Relaxed point defects in Ga2MgGeP4 (Pmn21)

Each is one defect in a periodic cell, named by the atoms that it adds and removes. Nearby atoms may have rearranged, and its site needn't be the most stable one. Unless it was free, the lattice is the bulk crystal's, which may come from another functional.

One interstitial P atom (Ga16Ge8Mg8P33, charge +3), loosely relaxed in r2SCAN:
65
Lattice="7.8604 6.7176 -6.4142 7.8604 -6.7176 -6.4142 -7.8604 6.7176 -6.4142" pbc="T T T"
P 7.861 5.612 -16.713
Ga 5.898 4.449 -16.013
Ga 9.825 4.449 -16.013
P 7.86 1.261 -13.703
P 4.146 0.908 -13.586
P 11.576 0.907 -13.586
P 2.074 4.398 -13.637
P 5.822 4.446 -13.648
P 9.9 4.446 -13.648
P 2.057 11.184 -13.636
P 3.926 7.756 -13.548
Ga 2.346 2.134 -12.99
Ga 5.958 2.27 -12.805
Ga 9.764 2.27 -12.806
Ge 3.958 5.523 -12.817
Ga 1.976 8.974 -12.834
Mg 0.001 12.358 -12.801
Mg 7.861 5.61 -12.736
P 0 3.143 -11.954
P -1.697 2.36 -10.581
P 1.699 2.362 -10.579
P 3.914 -1.248 -10.47
P 11.809 -1.246 -10.47
P 3.944 5.432 -10.495
P -1.883 8.995 -10.471
P 1.883 8.995 -10.471
P 6.003 2.329 -10.449
P 9.718 2.329 -10.449
P 7.861 -1.01 -10.293
P 0.001 5.702 -10.305
P 7.861 5.766 -10.18
Mg 3.964 1.115 -9.667
Mg 11.756 1.116 -9.667
Mg 3.912 7.79 -9.689
Ga 5.915 -2.199 -9.634
Ga 9.807 -2.198 -9.632
Ge 7.861 1.221 -9.61
Ga 5.913 4.515 -9.58
Ga 9.809 4.515 -9.58
Ga -1.972 4.565 -9.566
Ga 1.974 4.567 -9.567
Ge 0 7.957 -9.624
Ge 0.001 1.048 -9.521
P 7.861 1.309 -7.293
P 7.861 -5.318 -7.156
P 5.787 -2.321 -7.223
P 0 1.229 -7.224
P -2.026 4.382 -7.221
P 2.027 4.381 -7.223
P 5.805 4.466 -7.221
P 3.935 1.037 -7.133
Ga 5.515 -4.585 -6.577
Ge 3.904 -1.195 -6.402
Mg 7.861 -1.018 -6.44
Ga -1.985 2.196 -6.397
Ga 1.986 2.196 -6.397
Ga 5.885 2.256 -6.419
Ge -3.894 5.438 -6.384
Ge 3.895 5.438 -6.384
Mg 0.001 5.626 -6.406
P 3.918 -1.286 -4.08
P -1.901 2.311 -4.017
P 1.901 2.312 -4.017
Mg 3.949 1.072 -3.275
Ge 0.001 1.314 -3.203

One interstitial P atom (Ga16Ge8Mg8P33, charge -1), loosely relaxed in r2SCAN:
65
Lattice="7.8604 6.7176 -6.4142 7.8604 -6.7176 -6.4142 -7.8604 6.7176 -6.4142" pbc="T T T"
P 7.838 5.755 -16.725
Ga 9.783 4.547 -16.045
Ga 5.843 4.667 -16.049
Mg 3.943 7.886 -16.014
P 7.864 1.287 -13.71
P 2.125 4.376 -13.722
P 5.853 4.454 -13.697
P 9.963 4.458 -13.677
P 2.083 11.15 -13.666
P 11.789 1.037 -13.604
P 3.976 1.008 -13.545
P 3.915 7.721 -13.483
Ga 2.016 2.194 -12.862
Ga 9.861 2.248 -12.858
Mg 0.124 5.619 -12.889
Mg 7.904 5.636 -12.878
Ga 5.904 2.247 -12.831
Ge 3.973 5.469 -12.807
Ga 1.96 8.947 -12.806
Mg 0.04 12.342 -12.826
P 1.432 5.923 -10.689
P 3.966 -1.344 -10.505
P 11.731 -1.141 -10.539
P 1.977 2.063 -10.489
P 6.04 2.228 -10.457
P -1.848 2.33 -10.473
P 9.746 2.277 -10.477
P 4.222 5.307 -10.5
P -0.718 6.143 -10.53
P -2.067 9.257 -10.483
P 7.888 -1.113 -10.359
P 7.959 5.669 -10.352
P 1.734 9.089 -10.447
Ga 9.865 -2.278 -9.661
Ge 7.902 1.13 -9.653
Mg 3.637 7.617 -9.728
Ga 5.925 -2.335 -9.637
Mg 4.033 0.976 -9.614
Ge 0.008 1.235 -9.622
Ga 2.328 4.182 -9.621
Ga 6.138 4.416 -9.628
Ga -2.037 4.483 -9.559
Ga 9.823 4.469 -9.62
Ge -0.251 8.188 -9.605
P 7.869 -5.466 -7.293
P 5.877 -2.285 -7.256
P 0.014 1.291 -7.289
P 7.87 1.268 -7.317
P 2.126 4.374 -7.281
P 5.867 4.448 -7.269
P -2.027 4.396 -7.211
P 3.969 1.013 -7.1
Ge 3.969 5.537 -6.464
Mg 0.062 5.61 -6.504
Ga 5.879 -4.488 -6.449
Ge 3.993 -1.212 -6.407
Ga -1.986 2.192 -6.371
Ga 2.013 2.203 -6.401
Ga 5.895 2.256 -6.421
Ge -3.897 5.506 -6.414
P 3.89 -1.271 -4.07
P -1.981 2.157 -3.997
P 1.844 2.242 -4.048
Mg 3.916 1.094 -3.239
Ge -0.034 1.164 -3.211

One interstitial P atom (Ga16Ge8Mg8P33, charge -3), loosely relaxed in r2SCAN:
65
Lattice="7.8604 6.7176 -6.4142 7.8604 -6.7176 -6.4142 -7.8604 6.7176 -6.4142" pbc="T T T"
P 7.881 5.78 -16.772
Ga 6.013 4.434 -16.185
Ga 9.873 4.725 -16.045
P 5.99 4.379 -13.855
P 2.096 4.452 -13.772
P 7.907 1.27 -13.745
P 9.966 4.484 -13.674
P 2.024 11.204 -13.67
P 3.955 1.088 -13.467
P 11.789 1.073 -13.527
P 3.95 7.723 -13.47
Ge 4.105 5.413 -13.058
Mg 7.901 5.66 -12.874
Ga 5.966 2.243 -12.824
Ga 2.004 2.324 -12.79
Ga 9.827 2.262 -12.839
Ga 2.02 9.023 -12.78
Mg 0.297 5.678 -12.461
P 4.032 4.66 -10.907
P 2.48 6.127 -10.563
P 11.801 -1.349 -10.536
P -2.049 2.111 -10.46
P -1.805 8.963 -10.505
P 1.97 9.339 -10.472
P 7.857 -1.07 -10.359
P 4.026 -1.043 -10.413
P 6.093 2.307 -10.44
P 9.771 2.276 -10.444
P 1.79 2.411 -10.408
P 7.854 5.732 -10.339
P -0.601 5.529 -10.114
Ga 9.798 -2.291 -9.701
Mg 3.931 1.345 -9.663
Ge 0.164 7.853 -9.735
Mg 11.705 0.948 -9.572
Ge 7.917 1.148 -9.592
Ge -0.074 1.254 -9.626
Ga 5.993 4.541 -9.639
Ga 9.727 4.493 -9.624
Mg -3.815 7.8 -9.586
Mg 3.829 7.935 -9.609
Ga 5.915 -2.191 -9.537
Ga -2.349 4.24 -9.543
Ga 1.343 4.52 -9.408
P -0.038 1.311 -7.267
P 5.801 4.463 -7.282
P 7.867 -5.387 -7.25
P 5.947 -2.179 -7.15
P 7.917 1.237 -7.234
P -2.164 4.399 -7.197
P 3.938 1.071 -7.124
P 1.973 4.411 -7.141
Ge 3.897 5.538 -6.458
Mg -0.098 5.653 -6.489
Mg 7.841 5.676 -6.451
Ga 5.854 -4.424 -6.403
Ge 3.976 -1.167 -6.408
Ga 1.976 2.208 -6.376
Ga 5.913 2.235 -6.433
Ga -2.019 2.232 -6.335
Ge -3.96 5.568 -6.34
P 3.778 -1.248 -4.069
P 1.923 2.211 -4.01
P -1.899 2.291 -3.971
Ge 0.009 1.226 -3.172

One interstitial P atom (Ga16Ge8Mg8P33, charge +2, atomic moments summing to 0.5 μB), loosely relaxed in r2SCAN:
65
Lattice="7.8604 6.7176 -6.4142 7.8604 -6.7176 -6.4142 -7.8604 6.7176 -6.4142" pbc="T T T"
P 7.861 5.627 -16.7
Ga 5.897 4.457 -16.019
Ga 9.824 4.457 -16.019
P 7.861 1.286 -13.692
P 2.109 4.436 -13.669
P 5.829 4.448 -13.654
P 9.893 4.449 -13.654
P 4.155 0.923 -13.601
P 11.568 0.923 -13.6
P 2.042 11.185 -13.639
P 3.934 7.773 -13.541
Ga 2.335 2.164 -13.051
Ga 5.95 2.273 -12.8
Ga 9.773 2.273 -12.801
Ge 3.969 5.539 -12.835
Mg 0 5.584 -12.817
Ga 1.962 8.968 -12.837
Mg 0 12.384 -12.79
Mg 7.861 5.604 -12.748
P 0.002 2.986 -11.858
P -1.732 2.332 -10.559
P 1.733 2.333 -10.557
P 3.912 -1.244 -10.486
P 11.809 -1.243 -10.486
P 3.947 5.431 -10.505
P -1.874 9.001 -10.471
P 1.875 9.001 -10.471
P 5.998 2.321 -10.441
P 9.724 2.321 -10.442
P 7.861 -1.011 -10.312
P 0 5.715 -10.291
P 7.861 5.758 -10.209
Mg 3.954 1.112 -9.66
Mg 11.768 1.113 -9.66
Mg 3.906 7.791 -9.701
Ga 5.906 -2.191 -9.639
Ga 9.816 -2.19 -9.638
Ge 7.861 1.212 -9.605
Ga -1.97 4.548 -9.582
Ga 1.971 4.549 -9.581
Ga 5.921 4.515 -9.588
Ga 9.801 4.515 -9.588
Ge 0 7.953 -9.611
Ge 0.001 1.061 -9.48
P 5.752 -2.282 -7.256
P 7.86 1.242 -7.276
P 0 1.232 -7.185
P -2.03 4.396 -7.227
P 2.031 4.396 -7.227
P 5.819 4.467 -7.225
P 7.862 -5.32 -7.107
P 3.927 1.055 -7.127
Ga 5.527 -4.554 -6.635
Ge 3.893 -1.179 -6.421
Ga -1.986 2.215 -6.382
Ga 1.986 2.215 -6.382
Ga 5.899 2.25 -6.423
Ge -3.904 5.456 -6.399
Ge 3.905 5.455 -6.399
Mg 0.001 5.646 -6.424
P 3.914 -1.286 -4.091
P -1.894 2.309 -4.005
P 1.895 2.31 -4.005
Mg 3.955 1.073 -3.287
Ge 0.001 1.296 -3.164

One interstitial Mg atom (Ga16Ge8Mg9P32, charge +2), relaxed in r2SCAN:
65
Lattice="7.8604 6.7176 -6.4142 7.8604 -6.7176 -6.4142 -7.8604 6.7176 -6.4142" pbc="T T T"
P 7.861 5.614 -16.72
Ga 5.894 4.448 -16.026
Ga 9.828 4.448 -16.026
P 7.861 1.267 -13.726
P 5.78 4.434 -13.662
P 9.941 4.434 -13.662
P 2.08 11.178 -13.653
P 4.02 0.969 -13.555
P 11.701 0.966 -13.556
P 2.004 4.39 -13.605
P 3.926 7.73 -13.52
Ga 2.122 2.102 -12.893
Ga 5.902 2.247 -12.835
Ga 9.82 2.247 -12.835
Ge 3.91 5.501 -12.807
Mg 7.861 5.59 -12.821
Ga 2.025 8.991 -12.828
Mg 0.001 12.315 -12.827
Mg -0.004 3.459 -11.814
P 3.946 -1.303 -10.47
P 11.775 -1.303 -10.47
P -1.851 2.24 -10.453
P 1.85 2.24 -10.452
P 5.976 2.274 -10.475
P 9.745 2.274 -10.475
P 3.933 5.407 -10.484
P -1.887 8.973 -10.467
P 1.888 8.974 -10.467
P 7.861 -1.029 -10.282
P 0.001 5.646 -10.336
P 7.861 5.662 -10.291
Ge 7.861 1.222 -9.658
Mg 3.927 7.769 -9.665
Ga 5.938 -2.259 -9.602
Ga 9.784 -2.258 -9.603
Ge 0 1.087 -9.564
Mg 3.96 1.057 -9.631
Mg 11.761 1.057 -9.63
Ga -1.99 4.476 -9.558
Ga 1.99 4.476 -9.559
Ga 5.916 4.463 -9.608
Ga 9.806 4.463 -9.608
Ge 0.001 7.932 -9.649
P 7.86 -5.46 -7.273
P 7.86 1.489 -7.349
P 5.859 -2.327 -7.189
P 0.001 1.235 -7.248
P -2.027 4.4 -7.21
P 2.027 4.399 -7.211
P 5.782 4.461 -7.239
P 3.936 1.01 -7.106
Mg 7.863 -0.787 -6.578
Ga 5.737 -4.617 -6.48
Ge 3.953 -1.218 -6.393
Ga -1.98 2.195 -6.391
Ga 1.982 2.194 -6.39
Ga 5.836 2.274 -6.414
Ge -3.898 5.48 -6.39
Ge 3.898 5.477 -6.391
Mg 0.001 5.637 -6.397
P 3.928 -1.31 -4.07
P -1.877 2.256 -4.017
P 1.878 2.257 -4.016
Mg 3.934 1.051 -3.25
Ge 0 1.177 -3.213

One interstitial Mg atom (Ga16Ge8Mg9P32, charge +1, atomic moments summing to 0.4 μB), relaxed in r2SCAN:
65
Lattice="7.8604 6.7176 -6.4142 7.8604 -6.7176 -6.4142 -7.8604 6.7176 -6.4142" pbc="T T T"
P 7.861 5.61 -16.721
Ga 5.898 4.441 -16.025
Ga 9.824 4.441 -16.025
P 7.86 1.256 -13.715
P 5.8 4.43 -13.66
P 9.921 4.43 -13.66
P 2.078 11.174 -13.651
P 1.984 4.416 -13.601
P 4.028 0.966 -13.547
P 11.693 0.967 -13.547
P 3.928 7.733 -13.523
Ga 2.134 2.119 -12.897
Ga 5.913 2.244 -12.829
Ga 9.808 2.245 -12.83
Ge 3.916 5.499 -12.815
Mg 7.861 5.587 -12.813
Ga 2.036 8.988 -12.823
Mg -0.001 3.451 -11.839
P 3.948 -1.307 -10.467
P 11.773 -1.307 -10.467
P -1.86 2.242 -10.46
P 1.86 2.242 -10.461
P 5.977 2.281 -10.467
P 9.744 2.281 -10.468
P 3.937 5.419 -10.483
P -1.896 8.973 -10.471
P 1.896 8.973 -10.471
P 0 5.623 -10.361
P 7.861 -1.031 -10.28
P 7.861 5.655 -10.288
Ge 7.861 1.225 -9.653
Mg 3.926 7.773 -9.657
Ge 0.001 7.916 -9.65
Ga 5.941 -2.258 -9.592
Ga 9.781 -2.258 -9.592
Ge 0.001 1.093 -9.568
Mg 3.957 1.056 -9.636
Mg 11.764 1.055 -9.636
Ga -1.988 4.475 -9.574
Ga 1.988 4.476 -9.575
Ga 5.911 4.469 -9.603
Ga 9.81 4.469 -9.604
P 7.861 -5.458 -7.27
P 7.861 1.505 -7.348
P 5.877 -2.302 -7.186
P 0 1.226 -7.242
P -2.02 4.39 -7.22
P 2.022 4.391 -7.221
P 5.784 4.456 -7.236
P 3.932 1.015 -7.108
Mg 7.861 -0.776 -6.57
Ga 5.728 -4.6 -6.483
Ge 3.945 -1.219 -6.402
Ga -1.981 2.189 -6.388
Ga 1.981 2.189 -6.388
Ga 5.825 2.27 -6.409
Ge -3.891 5.472 -6.393
Ge 3.893 5.472 -6.393
Mg 0.001 5.628 -6.397
Mg 7.861 5.598 -6.414
P 3.924 -1.299 -4.069
P -1.88 2.259 -4.016
P 1.88 2.259 -4.015
Mg 3.935 1.055 -3.242
Ge 0 1.174 -3.212

One interstitial Ga atom (Ga17Ge8Mg8P32, charge +3), relaxed in r2SCAN:
65
Lattice="7.8604 6.7176 -6.4142 7.8604 -6.7176 -6.4142 -7.8604 6.7176 -6.4142" pbc="T T T"
P 7.86 5.605 -16.72
Ga 5.895 4.441 -16.021
Ga 9.826 4.442 -16.021
P 7.859 1.265 -13.752
P 5.784 4.421 -13.659
P 9.944 4.419 -13.66
P 2.057 11.183 -13.651
P 4.068 0.916 -13.567
P 11.652 0.918 -13.57
P 2.052 4.349 -13.614
P 3.933 7.744 -13.537
Ga 2.208 2.077 -12.918
Ga 5.913 2.235 -12.831
Ga 9.806 2.234 -12.83
Ge 3.924 5.514 -12.815
Mg 7.864 5.567 -12.799
Ga 2.01 8.985 -12.836
Mg -0.001 12.365 -12.82
Ga -0.005 3.387 -11.855
P 3.927 -1.273 -10.461
P 11.794 -1.274 -10.462
P -1.775 2.302 -10.495
P 1.77 2.307 -10.496
P 5.989 2.293 -10.473
P 9.731 2.292 -10.472
P 3.94 5.419 -10.489
P -1.893 8.976 -10.48
P 1.892 8.976 -10.48
P 7.862 -1.028 -10.279
P 0 5.601 -10.292
P 7.862 5.695 -10.263
Mg 3.957 1.098 -9.654
Mg 11.761 1.096 -9.652
Mg 3.925 7.776 -9.672
Ge 0 7.938 -9.676
Ga 5.926 -2.236 -9.617
Ga 9.797 -2.236 -9.617
Ge 7.86 1.213 -9.646
Ga 5.921 4.483 -9.604
Ga 9.802 4.482 -9.604
Ge 0 1.06 -9.537
Ga -2.016 4.511 -9.519
Ga 2.017 4.513 -9.519
P 7.861 -5.351 -7.254
P 7.862 1.399 -7.323
P 5.808 -2.372 -7.198
P -0.002 1.207 -7.227
P -2.021 4.384 -7.187
P 2.027 4.381 -7.186
P 5.802 4.463 -7.237
P 3.929 1.031 -7.124
Mg 7.863 -0.9 -6.561
Ga 5.654 -4.645 -6.503
Ge 3.941 -1.198 -6.399
Ga -1.975 2.183 -6.384
Ga 1.974 2.181 -6.383
Ga 5.854 2.266 -6.422
Ge -3.898 5.443 -6.378
Ge 3.901 5.446 -6.379
Mg 0.003 5.641 -6.393
P 3.921 -1.298 -4.075
P -1.884 2.275 -4.012
P 1.884 2.275 -4.011
Mg 3.935 1.059 -3.256
Ge 0 1.221 -3.21

One interstitial Ga atom (Ga17Ge8Mg8P32, charge +1), relaxed in r2SCAN:
65
Lattice="7.8604 6.7176 -6.4142 7.8604 -6.7176 -6.4142 -7.8604 6.7176 -6.4142" pbc="T T T"
P 7.863 5.636 -16.743
Ga 5.904 4.46 -16.047
Ga 9.82 4.458 -16.045
P 7.862 1.28 -13.708
P 5.812 4.449 -13.678
P 9.909 4.448 -13.677
P 2.077 11.187 -13.662
P 4.042 0.987 -13.581
P 11.682 0.984 -13.581
P 2.049 4.439 -13.642
P 3.928 7.758 -13.533
Ga 2.143 2.146 -12.919
Ga 5.913 2.261 -12.842
Ga 9.812 2.26 -12.842
Ge 3.944 5.526 -12.835
Mg 7.861 5.616 -12.828
Ga 2.007 8.994 -12.835
Ga 0 3.462 -11.838
P 3.939 -1.293 -10.498
P 11.784 -1.291 -10.497
P -1.878 2.249 -10.477
P 1.881 2.25 -10.476
P 5.978 2.286 -10.479
P 9.744 2.287 -10.48
P 3.951 5.43 -10.507
P -1.878 8.987 -10.474
P 1.879 8.986 -10.475
P 0.001 5.673 -10.379
P 7.862 -1.024 -10.299
P 7.861 5.67 -10.304
Ge 7.862 1.23 -9.662
Mg 3.924 7.79 -9.686
Ga 5.922 -2.244 -9.624
Ga 9.802 -2.244 -9.623
Ge 0.002 1.118 -9.594
Mg 3.963 1.058 -9.638
Mg 11.76 1.059 -9.638
Ga -1.988 4.494 -9.606
Ga 1.989 4.495 -9.606
Ga 5.915 4.475 -9.618
Ga 9.808 4.476 -9.618
Ge 0.001 7.922 -9.63
P 7.861 1.443 -7.351
P 7.861 -5.429 -7.286
P 0.002 1.25 -7.272
P 5.815 -2.278 -7.228
P -2.028 4.419 -7.244
P 2.028 4.418 -7.244
P 5.787 4.47 -7.248
P 3.936 1.037 -7.119
Mg 7.862 -0.862 -6.563
Ga 5.72 -4.573 -6.506
Ge 3.92 -1.194 -6.421
Ga -1.974 2.219 -6.417
Ga 1.978 2.218 -6.416
Ga 5.855 2.277 -6.42
Ge -3.894 5.501 -6.418
Ge 3.896 5.497 -6.419
Mg 0.001 5.644 -6.413
Mg 7.863 5.629 -6.435
P 3.911 -1.288 -4.093
P -1.873 2.27 -4.039
P 1.875 2.271 -4.039
Mg 3.938 1.072 -3.272
Ge 0.001 1.186 -3.223

One interstitial Ga atom (Ga17Ge8Mg8P32, charge +2, atomic moments summing to 0.6 μB), loosely relaxed in r2SCAN:
65
Lattice="7.8604 6.7176 -6.4142 7.8604 -6.7176 -6.4142 -7.8604 6.7176 -6.4142" pbc="T T T"
P 7.861 5.609 -16.724
Ga 5.897 4.445 -16.022
Ga 9.824 4.445 -16.022
P 7.861 1.263 -13.719
P 5.797 4.429 -13.657
P 9.925 4.428 -13.657
P 4.052 0.945 -13.563
P 11.669 0.944 -13.563
P 2.051 4.39 -13.621
P 2.068 11.173 -13.649
P 3.93 7.746 -13.529
Ga 2.174 2.109 -12.914
Ga 5.914 2.24 -12.827
Ga 9.809 2.24 -12.827
Ge 3.933 5.516 -12.818
Mg 7.861 5.585 -12.802
Ga 2.005 8.979 -12.826
Mg 0.001 12.344 -12.828
Ga -0.002 3.399 -11.834
P 3.933 -1.29 -10.47
P 11.788 -1.289 -10.472
P -1.821 2.27 -10.474
P 1.822 2.27 -10.473
P 5.984 2.281 -10.466
P 9.737 2.281 -10.466
P 3.945 5.417 -10.491
P -1.884 8.976 -10.467
P 1.884 8.976 -10.467
P 7.861 -1.032 -10.281
P 0.001 5.633 -10.323
P 7.861 5.679 -10.274
Mg 3.923 7.775 -9.669
Ga 5.925 -2.247 -9.613
Ga 9.798 -2.247 -9.613
Ge 0 1.076 -9.553
Mg 3.957 1.073 -9.64
Mg 11.764 1.073 -9.64
Ge 7.861 1.213 -9.642
Ga -2 4.499 -9.554
Ga 2.001 4.499 -9.555
Ga 5.918 4.472 -9.603
Ga 9.803 4.472 -9.603
Ge 0 7.923 -9.642
P 7.86 -5.407 -7.261
P 7.86 1.405 -7.324
P 5.812 -2.327 -7.207
P 0.001 1.223 -7.239
P -2.028 4.395 -7.208
P 2.027 4.394 -7.209
P 5.795 4.456 -7.235
P 3.931 1.026 -7.114
Ga 5.686 -4.609 -6.501
Mg 7.862 -0.896 -6.542
Ge 3.929 -1.203 -6.403
Ga -1.975 2.195 -6.391
Ga 1.977 2.195 -6.391
Ga 5.855 2.261 -6.411
Ge -3.9 5.464 -6.389
Ge 3.901 5.463 -6.391
Mg 0 5.634 -6.395
P 3.915 -1.3 -4.076
P -1.882 2.266 -4.017
P 1.882 2.266 -4.017
Mg 3.938 1.058 -3.254
Ge 0.001 1.201 -3.209

One interstitial Ge atom (Ga16Ge9Mg8P32, charge +2), relaxed in r2SCAN:
65
Lattice="7.8604 6.7176 -6.4142 7.8604 -6.7176 -6.4142 -7.8604 6.7176 -6.4142" pbc="T T T"
P 7.862 5.625 -16.739
Ga 5.9 4.459 -16.041
Ga 9.824 4.458 -16.04
P 7.861 1.27 -13.732
P 5.804 4.45 -13.675
P 9.919 4.449 -13.675
P 2.079 11.191 -13.659
P 4.071 0.964 -13.586
P 11.652 0.962 -13.585
P 2.049 4.413 -13.635
P 3.927 7.754 -13.544
Ga 2.195 2.114 -12.931
Ga 5.926 2.265 -12.846
Ga 9.799 2.265 -12.847
Ge 3.94 5.527 -12.824
Mg 7.862 5.608 -12.813
Ga 2.01 8.998 -12.843
Ge -0.001 3.427 -11.901
P 3.937 -1.284 -10.49
P 11.786 -1.282 -10.489
P -1.84 2.271 -10.49
P 1.843 2.271 -10.489
P 5.983 2.299 -10.485
P 9.74 2.299 -10.486
P 3.949 5.431 -10.502
P -1.883 8.991 -10.484
P 1.885 8.99 -10.483
P 0.002 5.663 -10.358
P 7.862 -1.014 -10.296
P 7.862 5.689 -10.281
Mg 3.967 1.074 -9.652
Mg 11.756 1.075 -9.651
Ge 7.862 1.238 -9.663
Mg 3.924 7.791 -9.689
Ge 0.001 7.943 -9.654
Ga 5.93 -2.236 -9.632
Ga 9.793 -2.235 -9.631
Ge 0.002 1.093 -9.577
Ga -1.995 4.511 -9.584
Ga 1.997 4.51 -9.584
Ga 5.917 4.484 -9.612
Ga 9.807 4.483 -9.612
P 7.861 1.456 -7.355
P 7.862 -5.414 -7.269
P 0.002 1.24 -7.264
P 5.813 -2.305 -7.221
P -2.022 4.404 -7.232
P 2.024 4.403 -7.232
P 5.786 4.474 -7.245
P 3.936 1.035 -7.129
Mg 7.863 -0.838 -6.573
Ga 5.667 -4.604 -6.518
Ge 3.922 -1.191 -6.41
Ga -1.975 2.205 -6.413
Ga 1.978 2.205 -6.411
Ga 5.852 2.281 -6.429
Ge -3.887 5.482 -6.41
Ge 3.891 5.481 -6.41
Mg 0.001 5.642 -6.41
Mg 7.862 5.623 -6.426
P 3.913 -1.286 -4.088
P -1.878 2.278 -4.035
P 1.88 2.279 -4.034
Mg 3.939 1.074 -3.275
Ge 0.001 1.211 -3.226

One interstitial Ge atom (Ga16Ge9Mg8P32, charge +1, atomic moments summing to 0.5 μB), loosely relaxed in r2SCAN:
65
Lattice="7.8604 6.7176 -6.4142 7.8604 -6.7176 -6.4142 -7.8604 6.7176 -6.4142" pbc="T T T"
P 7.862 5.628 -16.74
Ga 5.893 4.466 -16.044
Ga 9.831 4.467 -16.044
P 7.861 1.289 -13.694
P 5.804 4.454 -13.678
P 9.919 4.454 -13.678
P 2.074 11.209 -13.657
P 4.126 0.962 -13.6
P 11.597 0.961 -13.602
P 2.056 4.393 -13.637
P 3.925 7.762 -13.531
Ga 2.22 2.081 -12.969
Ga 5.935 2.275 -12.827
Ga 9.788 2.275 -12.828
Ge 3.935 5.526 -12.83
Mg 7.861 5.608 -12.821
Ga 2.004 9.011 -12.834
Ge 0.001 3.365 -11.885
P 3.948 -1.267 -10.49
P 11.775 -1.265 -10.49
P -1.857 2.255 -10.512
P 1.86 2.256 -10.51
P 5.98 2.307 -10.469
P 9.743 2.307 -10.469
P 3.944 5.43 -10.504
P -1.881 9.006 -10.479
P 1.884 9.007 -10.479
P 0.001 5.661 -10.384
P 7.862 -1.023 -10.297
P 7.862 5.679 -10.293
Ge 7.862 1.234 -9.658
Mg 3.912 7.792 -9.702
Ga 5.928 -2.244 -9.629
Ga 9.796 -2.244 -9.628
Ge 0.002 1.101 -9.593
Mg 3.969 1.083 -9.637
Mg 11.755 1.084 -9.638
Ga -1.977 4.502 -9.605
Ga 1.978 4.503 -9.605
Ga 5.919 4.495 -9.607
Ga 9.804 4.495 -9.608
Ge 0.002 7.941 -9.628
P 0.001 1.238 -7.272
P 7.862 1.428 -7.341
P 7.863 -5.378 -7.235
P 5.806 -2.326 -7.223
P -2.015 4.401 -7.246
P 2.017 4.4 -7.246
P 5.788 4.491 -7.242
P 3.938 1.044 -7.117
Ga 5.643 -4.639 -6.556
Mg 7.861 -0.883 -6.558
Ge 3.928 -1.192 -6.416
Ga -1.973 2.208 -6.408
Ga 1.975 2.207 -6.408
Ga 5.859 2.293 -6.42
Ge -3.874 5.489 -6.415
Ge 3.875 5.489 -6.415
Mg 0.002 5.651 -6.415
Mg 7.862 5.66 -6.427
P 3.918 -1.287 -4.09
P -1.878 2.268 -4.032
P 1.88 2.268 -4.032
Mg 3.951 1.075 -3.286
Ge 0.002 1.199 -3.195

P in place of one Mg atom (Ga16Ge8Mg7P33, charge +3), relaxed in r2SCAN:
64
Lattice="7.8604 6.7176 -6.4142 7.8604 -6.7176 -6.4142 -7.8604 6.7176 -6.4142" pbc="T T T"
P 7.86 5.671 -16.77
Ga 5.951 4.465 -16.04
Ga 9.769 4.465 -16.04
Mg 3.943 7.805 -16.007
P 5.851 4.402 -13.667
P 9.869 4.402 -13.667
P 2.046 4.488 -13.703
P 2.179 11.131 -13.657
P 7.859 1.08 -13.621
P 3.896 1.069 -13.534
P 11.823 1.069 -13.534
P 3.979 7.783 -13.497
Ga 5.806 2.212 -12.789
Ga 9.913 2.212 -12.789
Ga 1.952 2.29 -12.813
Ge 3.963 5.515 -12.844
Mg 7.86 5.615 -12.776
Ga 2.002 8.929 -12.818
P 3.905 -1.27 -10.46
P 11.814 -1.269 -10.46
P 7.86 -1.041 -10.536
P 3.916 5.416 -10.496
P -1.877 2.284 -10.427
P 1.877 2.284 -10.427
P 5.951 2.278 -10.449
P 9.768 2.278 -10.449
P -0.001 5.668 -10.393
P -1.87 8.969 -10.429
P 1.868 8.968 -10.428
P 7.86 5.669 -10.249
Ga 5.84 -2.294 -9.662
Ga 9.88 -2.295 -9.662
Ge 7.86 1.27 -9.704
Ga -1.899 4.498 -9.67
Ga 1.897 4.499 -9.67
Ge -0.001 7.843 -9.663
Mg 3.917 1.087 -9.592
Ge 0 1.178 -9.642
Ga 5.889 4.48 -9.608
Ga 9.83 4.48 -9.608
Mg 3.923 7.771 -9.649
P 7.86 1.316 -7.364
P 5.813 -2.23 -7.289
P -0.001 1.24 -7.3
P 7.859 -5.447 -7.243
P 5.68 4.415 -7.243
P -1.876 4.567 -7.181
P 1.875 4.567 -7.182
P 3.881 1.066 -7.082
Mg 7.86 -1.029 -6.493
Mg 7.86 5.584 -6.481
Ga 5.906 -4.428 -6.399
Ge 3.897 -1.203 -6.43
Ga -1.898 2.222 -6.364
Ga 1.897 2.221 -6.364
Ga 5.857 2.212 -6.405
P 0.001 5.666 -6.43
Ge -3.906 5.61 -6.348
Ge 3.906 5.611 -6.347
P 3.942 -1.301 -4.081
P -1.87 2.239 -4.018
P 1.868 2.238 -4.018
Mg 3.936 1.054 -3.235
Ge -0.001 1.186 -3.151
